Relaxed structures from a DFT study of these cases:
- acetylacetone (enol) adsorbed on bare Pt(111)
- the reaction Hacac → acac* + H* (by O-H scission; Hacac = acetylacetone (enol)) on bare Pt(111)
- the reaction Hacac → C5H7O2* + H* (by C-H scission, with further changes of bonds; Hacac = acetylacetone (enol)) on bare Pt(111)

They can include metastable forms and reference structures, such as a clean host or a free molecule. Learned potentials proposed many of the starting structures, and made any amorphous part.

A slab (C5H8O2Pt64), relaxed in r2SCAN+rVV10 with the first 32 atoms held:
79
Lattice="11.1024 0 0 -5.5512 9.615 0 0 0 27.5" pbc="T T F"
Pt 0 1.602 6
Pt 2.776 1.602 6
Pt 5.551 1.602 6
Pt 8.327 1.602 6
Pt -1.388 4.006 6
Pt 1.388 4.006 6
Pt 4.163 4.006 6
Pt 6.939 4.006 6
Pt -2.776 6.41 6
Pt 0 6.41 6
Pt 2.776 6.41 6
Pt 5.551 6.41 6
Pt -4.163 8.814 6
Pt -1.388 8.814 6
Pt 1.388 8.814 6
Pt 4.163 8.814 6
Pt 1.388 0.801 8.266
Pt 4.163 0.801 8.266
Pt 6.939 0.801 8.266
Pt 9.715 0.801 8.266
Pt 0 3.205 8.266
Pt 2.776 3.205 8.266
Pt 5.551 3.205 8.266
Pt 8.327 3.205 8.266
Pt -1.388 5.609 8.266
Pt 1.388 5.609 8.266
Pt 4.163 5.609 8.266
Pt 6.939 5.609 8.266
Pt -2.776 8.012 8.266
Pt 0 8.012 8.266
Pt 2.776 8.012 8.266
Pt 5.551 8.012 8.266
Pt 0.026 0.004 10.502
Pt 5.551 0.003 10.52
Pt -1.359 2.402 10.493
Pt 1.407 2.399 10.5
Pt 4.17 2.412 10.5
Pt 6.96 2.407 10.501
Pt -2.759 4.807 10.499
Pt 0.016 4.841 10.54
Pt 2.785 4.814 10.503
Pt 5.562 4.815 10.507
Pt -4.155 7.22 10.5
Pt -1.373 7.22 10.536
Pt 4.173 7.222 10.505
Pt 2.764 9.599 10.54
Pt 1.38 7.215 10.562
Pt -2.725 9.595 10.559
Pt 0.051 1.603 12.801
Pt 2.817 1.601 12.797
Pt 5.579 1.662 12.762
Pt 8.39 1.654 12.792
Pt -1.366 3.98 12.785
Pt 1.43 3.99 12.781
Pt 4.191 4.021 12.793
Pt 6.962 4.023 12.792
Pt -2.791 6.405 12.758
Pt 2.822 6.417 12.775
Pt 5.579 6.424 12.795
Pt -4.118 8.825 12.804
Pt 4.235 8.83 12.799
Pt 1.485 8.91 12.813
Pt -0.015 6.347 12.908
Pt -1.303 8.805 12.955
C -0.444 6.894 14.903
C -0.515 8.393 14.854
O 0.812 8.932 14.885
H -1.403 6.439 15.154
H 1.391 8.192 15.355
H -0.272 4.327 15.573
C 0.681 6.264 15.627
H 4.173 0.539 15.731
H -2.404 8.708 15.834
H 1.482 4.315 15.916
O 1.71 6.902 15.913
C -1.379 9.075 15.889
C 0.542 4.845 16.079
H -0.975 8.865 16.888
H 0.35 4.856 17.157

A slab (C5H8O2Pt64), relaxed in r2SCAN+rVV10 with the first 32 atoms held:
79
Lattice="11.1024 0 0 -5.5512 9.615 0 0 0 27.5" pbc="T T F"
Pt 0 1.602 6
Pt 2.776 1.602 6
Pt 5.551 1.602 6
Pt 8.327 1.602 6
Pt -1.388 4.006 6
Pt 1.388 4.006 6
Pt 4.163 4.006 6
Pt 6.939 4.006 6
Pt -2.776 6.41 6
Pt 0 6.41 6
Pt 2.776 6.41 6
Pt 5.551 6.41 6
Pt -4.163 8.814 6
Pt -1.388 8.814 6
Pt 1.388 8.814 6
Pt 4.163 8.814 6
Pt 1.388 0.801 8.266
Pt 4.163 0.801 8.266
Pt 6.939 0.801 8.266
Pt 9.715 0.801 8.266
Pt 0 3.205 8.266
Pt 2.776 3.205 8.266
Pt 5.551 3.205 8.266
Pt 8.327 3.205 8.266
Pt -1.388 5.609 8.266
Pt 1.388 5.609 8.266
Pt 4.163 5.609 8.266
Pt 6.939 5.609 8.266
Pt -2.776 8.012 8.266
Pt 0 8.012 8.266
Pt 2.776 8.012 8.266
Pt 5.551 8.012 8.266
Pt 5.578 0.002 10.531
Pt -1.367 2.408 10.498
Pt 1.401 2.403 10.491
Pt 4.177 2.401 10.495
Pt 6.958 2.413 10.507
Pt -2.753 4.814 10.508
Pt 0.022 4.835 10.533
Pt 2.793 4.814 10.513
Pt 5.573 4.812 10.508
Pt -4.141 7.215 10.502
Pt -1.348 7.204 10.538
Pt 1.398 7.23 10.532
Pt -5.543 9.612 10.49
Pt -2.757 9.612 10.493
Pt 4.154 7.195 10.562
Pt 2.763 9.604 10.568
Pt 0.041 1.612 12.793
Pt 2.812 1.611 12.791
Pt 5.58 1.643 12.785
Pt 8.388 1.654 12.785
Pt -1.341 4.026 12.795
Pt 1.423 3.962 12.761
Pt 4.224 3.996 12.778
Pt 6.994 4.028 12.801
Pt -2.72 6.42 12.801
Pt 2.858 6.397 12.831
Pt 5.63 6.417 12.797
Pt -4.12 8.822 12.792
Pt -1.394 8.84 12.76
Pt 4.25 8.849 12.783
Pt 0.086 6.417 12.922
Pt 1.424 8.891 12.942
O 2.216 6.271 14.822
C 0.923 6.738 14.856
C 0.865 8.236 14.921
H -0.115 8.656 15.14
H 3.017 7.455 15.417
C 1.96 8.985 15.46
H 6.451 1.226 15.583
H 0.099 4.921 15.642
H 8.226 1.361 15.657
O 3.107 8.425 15.726
H -0.969 6.331 15.817
C 0.066 5.99 15.853
C 7.363 0.762 15.955
H 0.467 6.161 16.86
H 7.343 0.726 17.05

A slab (C5H8O2Pt64), relaxed in r2SCAN+rVV10 with the first 32 atoms held:
79
Lattice="11.1024 0 0 -5.5512 9.615 0 0 0 27.5" pbc="T T F"
Pt 0 1.602 6
Pt 2.776 1.602 6
Pt 5.551 1.602 6
Pt 8.327 1.602 6
Pt -1.388 4.006 6
Pt 1.388 4.006 6
Pt 4.163 4.006 6
Pt 6.939 4.006 6
Pt -2.776 6.41 6
Pt 0 6.41 6
Pt 2.776 6.41 6
Pt 5.551 6.41 6
Pt -4.163 8.814 6
Pt -1.388 8.814 6
Pt 1.388 8.814 6
Pt 4.163 8.814 6
Pt 1.388 0.801 8.266
Pt 4.163 0.801 8.266
Pt 6.939 0.801 8.266
Pt 9.715 0.801 8.266
Pt 0 3.205 8.266
Pt 2.776 3.205 8.266
Pt 5.551 3.205 8.266
Pt 8.327 3.205 8.266
Pt -1.388 5.609 8.266
Pt 1.388 5.609 8.266
Pt 4.163 5.609 8.266
Pt 6.939 5.609 8.266
Pt -2.776 8.012 8.266
Pt 0 8.012 8.266
Pt 2.776 8.012 8.266
Pt 5.551 8.012 8.266
Pt 2.774 0.004 10.49
Pt 11.09 0.01 10.502
Pt -1.39 2.413 10.503
Pt 1.377 2.413 10.5
Pt 4.162 2.402 10.5
Pt 6.944 2.408 10.504
Pt -2.77 4.812 10.509
Pt 0.003 4.845 10.545
Pt 2.778 4.808 10.497
Pt 5.556 4.812 10.507
Pt -4.153 7.219 10.505
Pt -1.368 7.206 10.538
Pt 1.381 7.216 10.54
Pt 4.169 7.219 10.499
Pt 0.017 9.609 10.537
Pt 2.746 9.597 10.56
Pt -0.005 1.618 12.792
Pt 2.767 1.621 12.783
Pt 5.545 1.63 12.773
Pt 8.334 1.619 12.785
Pt -1.378 4.029 12.798
Pt 1.39 4.009 12.778
Pt 4.172 4.013 12.785
Pt 6.95 4.017 12.791
Pt -2.778 6.417 12.79
Pt 2.812 6.4 12.754
Pt 5.561 6.42 12.788
Pt -4.17 8.827 12.787
Pt -1.432 8.847 12.756
Pt 4.179 8.828 12.791
Pt 0.021 6.431 12.986
Pt 1.376 8.798 12.955
C 1.124 8.204 14.975
C 0.266 6.961 15.073
H 1.909 5.572 15.334
H 2.153 7.995 15.273
O -0.997 7.128 15.545
H -1.191 8.105 15.534
H 8.092 0.782 15.56
H 0.298 4.885 15.638
C 0.594 9.456 15.574
O 4.933 0.031 15.709
C 0.919 5.774 15.745
H 6.72 1.857 15.964
C 7.132 0.855 16.073
H 1.012 6.004 16.813
H 7.293 0.666 17.14

A slab (C5H8O2Pt64), relaxed in r2SCAN+rVV10 with the first 32 atoms held:
79
Lattice="11.1024 0 0 -5.5512 9.615 0 0 0 27.5" pbc="T T F"
Pt 0 1.602 6
Pt 2.776 1.602 6
Pt 5.551 1.602 6
Pt 8.327 1.602 6
Pt -1.388 4.006 6
Pt 1.388 4.006 6
Pt 4.163 4.006 6
Pt 6.939 4.006 6
Pt -2.776 6.41 6
Pt 0 6.41 6
Pt 2.776 6.41 6
Pt 5.551 6.41 6
Pt -4.163 8.814 6
Pt -1.388 8.814 6
Pt 1.388 8.814 6
Pt 4.163 8.814 6
Pt 1.388 0.801 8.266
Pt 4.163 0.801 8.266
Pt 6.939 0.801 8.266
Pt 9.715 0.801 8.266
Pt 0 3.205 8.266
Pt 2.776 3.205 8.266
Pt 5.551 3.205 8.266
Pt 8.327 3.205 8.266
Pt -1.388 5.609 8.266
Pt 1.388 5.609 8.266
Pt 4.163 5.609 8.266
Pt 6.939 5.609 8.266
Pt -2.776 8.012 8.266
Pt 0 8.012 8.266
Pt 2.776 8.012 8.266
Pt 5.551 8.012 8.266
Pt -1.379 2.399 10.498
Pt 1.386 2.401 10.5
Pt 4.164 2.397 10.507
Pt 6.946 2.397 10.507
Pt 2.783 4.801 10.507
Pt 5.555 4.804 10.508
Pt 8.327 4.804 10.504
Pt -4.158 7.209 10.502
Pt -1.369 7.197 10.545
Pt 1.373 7.191 10.55
Pt 4.164 7.208 10.502
Pt -5.547 9.609 10.508
Pt -2.775 9.606 10.501
Pt 0.001 9.612 10.502
Pt 2.78 9.604 10.5
Pt 0.006 4.831 10.559
Pt 0.01 1.583 12.794
Pt 2.784 1.587 12.791
Pt 5.561 1.596 12.788
Pt 8.337 1.587 12.791
Pt -1.392 3.965 12.761
Pt 1.418 3.964 12.778
Pt 4.181 3.989 12.796
Pt 6.943 3.99 12.792
Pt -2.791 6.399 12.784
Pt 2.816 6.39 12.782
Pt 5.564 6.398 12.791
Pt -4.159 8.802 12.794
Pt -1.397 8.825 12.775
Pt 1.415 8.819 12.764
Pt 4.178 8.803 12.792
Pt 0.003 6.4 12.991
C -0.052 6.678 15.173
H -1.01 7.175 15.305
H 0.119 9.367 15.429
H -2.147 4.986 15.463
H -1.159 3.498 15.591
C -0.033 5.304 15.582
C 1.134 7.463 15.586
O 1.087 4.714 15.838
H 1.817 5.445 15.751
O 2.224 6.898 15.769
H 1.877 9.456 15.764
C -1.259 4.539 15.906
C 0.957 8.903 15.952
H -1.358 4.544 16.999
H 0.754 8.935 17.03

A slab (C5H8O2Pt64), relaxed in r2SCAN+rVV10 with the first 32 atoms held:
79
Lattice="11.1024 0 0 -5.5512 9.615 0 0 0 27.5" pbc="T T F"
Pt 0 1.602 6
Pt 2.776 1.602 6
Pt 5.551 1.602 6
Pt 8.327 1.602 6
Pt -1.388 4.006 6
Pt 1.388 4.006 6
Pt 4.163 4.006 6
Pt 6.939 4.006 6
Pt -2.776 6.41 6
Pt 0 6.41 6
Pt 2.776 6.41 6
Pt 5.551 6.41 6
Pt -4.163 8.814 6
Pt -1.388 8.814 6
Pt 1.388 8.814 6
Pt 4.163 8.814 6
Pt 1.388 0.801 8.266
Pt 4.163 0.801 8.266
Pt 6.939 0.801 8.266
Pt 9.715 0.801 8.266
Pt 0 3.205 8.266
Pt 2.776 3.205 8.266
Pt 5.551 3.205 8.266
Pt 8.327 3.205 8.266
Pt -1.388 5.609 8.266
Pt 1.388 5.609 8.266
Pt 4.163 5.609 8.266
Pt 6.939 5.609 8.266
Pt -2.776 8.012 8.266
Pt 0 8.012 8.266
Pt 2.776 8.012 8.266
Pt 5.551 8.012 8.266
Pt 2.777 0.002 10.504
Pt -1.387 2.404 10.502
Pt 1.39 2.402 10.508
Pt 4.171 2.402 10.507
Pt 6.949 2.405 10.5
Pt -2.767 4.83 10.55
Pt 0.008 4.804 10.507
Pt 2.78 4.81 10.507
Pt 5.553 4.809 10.503
Pt -4.142 7.201 10.547
Pt 1.39 7.214 10.5
Pt 4.171 7.215 10.502
Pt -5.547 9.61 10.503
Pt 0.008 9.61 10.497
Pt 2.783 9.614 10.508
Pt -1.405 7.195 10.557
Pt 0.013 1.598 12.791
Pt 2.787 1.609 12.792
Pt 5.564 1.603 12.79
Pt 8.34 1.595 12.792
Pt -1.355 3.981 12.783
Pt 1.408 4 12.796
Pt 4.17 4.002 12.789
Pt 6.943 3.98 12.765
Pt 0.049 6.404 12.776
Pt 2.791 6.41 12.792
Pt 5.534 6.412 12.779
Pt -4.165 8.833 12.785
Pt -1.359 8.838 12.759
Pt 1.407 8.816 12.793
Pt 4.173 8.816 12.796
Pt -2.77 6.409 12.989
C -3.018 6.323 15.176
H -3.923 6.911 15.311
H 5.833 4.844 15.431
H -2.588 8.978 15.478
C 7.989 4.904 15.588
C -1.812 6.985 15.579
H -0.803 8.857 15.551
H -1.019 5.307 15.744
H 6.625 3.272 15.769
O -2.083 4.235 15.767
O -0.744 6.302 15.831
C -1.746 8.429 15.897
C 6.651 4.346 15.954
H 6.521 4.508 17.032
H -1.764 8.517 16.99

A slab (C5H8O2Pt64), relaxed in r2SCAN+rVV10 with the first 32 atoms held:
79
Lattice="11.1024 0 0 -5.5512 9.615 0 0 0 27.5" pbc="T T F"
Pt 0 1.602 6
Pt 2.776 1.602 6
Pt 5.551 1.602 6
Pt 8.327 1.602 6
Pt -1.388 4.006 6
Pt 1.388 4.006 6
Pt 4.163 4.006 6
Pt 6.939 4.006 6
Pt -2.776 6.41 6
Pt 0 6.41 6
Pt 2.776 6.41 6
Pt 5.551 6.41 6
Pt -4.163 8.814 6
Pt -1.388 8.814 6
Pt 1.388 8.814 6
Pt 4.163 8.814 6
Pt 1.388 0.801 8.266
Pt 4.163 0.801 8.266
Pt 6.939 0.801 8.266
Pt 9.715 0.801 8.266
Pt 0 3.205 8.266
Pt 2.776 3.205 8.266
Pt 5.551 3.205 8.266
Pt 8.327 3.205 8.266
Pt -1.388 5.609 8.266
Pt 1.388 5.609 8.266
Pt 4.163 5.609 8.266
Pt 6.939 5.609 8.266
Pt -2.776 8.012 8.266
Pt 0 8.012 8.266
Pt 2.776 8.012 8.266
Pt 5.551 8.012 8.266
Pt 0.004 0.003 10.498
Pt 8.325 0.004 10.497
Pt -1.388 2.404 10.507
Pt 1.388 2.399 10.502
Pt 4.165 2.407 10.508
Pt 6.939 2.397 10.503
Pt -2.772 4.806 10.501
Pt -0.004 4.805 10.499
Pt 2.775 4.805 10.509
Pt 5.553 4.805 10.508
Pt 1.39 7.207 10.501
Pt 4.164 7.215 10.507
Pt 6.939 7.206 10.503
Pt -2.754 9.607 10.547
Pt -1.388 7.233 10.556
Pt -0.022 9.606 10.551
Pt -0.004 1.608 12.791
Pt 2.762 1.635 12.785
Pt 5.565 1.631 12.789
Pt 8.332 1.607 12.792
Pt -1.386 4.002 12.795
Pt 1.388 4.007 12.792
Pt 4.165 4.013 12.796
Pt 6.94 4.005 12.793
Pt -2.786 6.384 12.779
Pt 0.017 6.385 12.773
Pt 2.784 6.407 12.792
Pt 5.544 6.406 12.791
Pt -4.187 8.815 12.762
Pt 1.416 8.815 12.759
Pt 4.165 8.816 12.789
Pt -1.39 8.837 12.99
C -1.585 8.967 15.179
H 3.936 0.429 15.327
H 1.47 0.36 15.453
H 6.401 0.499 15.474
C -2.805 8.234 15.584
C -0.353 8.346 15.571
H 1.763 8.579 15.577
H -1.284 6.739 15.72
O -2.769 7.003 15.746
O -0.308 7.077 15.808
H 6.18 8.42 15.752
C 0.869 9.114 15.903
C -4.028 9.008 15.956
H -3.977 9.184 17.038
H 0.909 9.19 16.997

A slab (C5H8O2Pt64), relaxed in r2SCAN+rVV10 with the first 32 atoms held:
79
Lattice="11.1024 0 0 -5.5512 9.615 0 0 0 27.5" pbc="T T F"
Pt 0 1.602 6
Pt 2.776 1.602 6
Pt 5.551 1.602 6
Pt 8.327 1.602 6
Pt -1.388 4.006 6
Pt 1.388 4.006 6
Pt 4.163 4.006 6
Pt 6.939 4.006 6
Pt -2.776 6.41 6
Pt 0 6.41 6
Pt 2.776 6.41 6
Pt 5.551 6.41 6
Pt -4.163 8.814 6
Pt -1.388 8.814 6
Pt 1.388 8.814 6
Pt 4.163 8.814 6
Pt 1.388 0.801 8.266
Pt 4.163 0.801 8.266
Pt 6.939 0.801 8.266
Pt 9.715 0.801 8.266
Pt 0 3.205 8.266
Pt 2.776 3.205 8.266
Pt 5.551 3.205 8.266
Pt 8.327 3.205 8.266
Pt -1.388 5.609 8.266
Pt 1.388 5.609 8.266
Pt 4.163 5.609 8.266
Pt 6.939 5.609 8.266
Pt -2.776 8.012 8.266
Pt 0 8.012 8.266
Pt 2.776 8.012 8.266
Pt 5.551 8.012 8.266
Pt 0.003 0.008 10.506
Pt 2.779 0.013 10.513
Pt 5.563 0.024 10.527
Pt 8.331 0.007 10.501
Pt -1.381 2.413 10.505
Pt 1.406 2.407 10.528
Pt 4.168 2.412 10.533
Pt 6.931 2.412 10.538
Pt -0.004 4.815 10.497
Pt 2.775 4.822 10.51
Pt 5.559 4.817 10.522
Pt 8.312 4.795 10.545
Pt -4.162 7.212 10.508
Pt -1.383 7.213 10.488
Pt 1.394 7.212 10.51
Pt 4.162 7.216 10.517
Pt 0.003 1.617 12.803
Pt 2.758 1.633 12.84
Pt 8.368 1.604 12.785
Pt -1.345 4.024 12.809
Pt 1.361 4.035 12.796
Pt 4.136 4.014 12.778
Pt 7.014 4.025 12.847
Pt -2.748 6.445 12.794
Pt 0.008 6.425 12.801
Pt 2.746 6.457 12.844
Pt 5.596 6.474 12.811
Pt -4.154 8.833 12.784
Pt -1.367 8.794 12.76
Pt 1.41 8.816 12.789
Pt 4.176 8.856 12.793
Pt 5.568 1.604 12.863
H 4.173 5.659 13.665
C 5.482 1.832 14.942
O 6.492 3.992 14.977
O 3.138 1.357 15.087
H 6.428 1.386 15.271
C 5.526 3.276 15.315
C 4.305 1.035 15.373
H -0.158 8.86 15.793
H 3.515 3.7 15.891
C -0.994 9.432 16.206
C 4.527 3.839 16.276
H -1.886 8.812 16.257
H 4.728 4.894 16.441
H 4.848 0.129 17.216
H 4.584 3.293 17.223
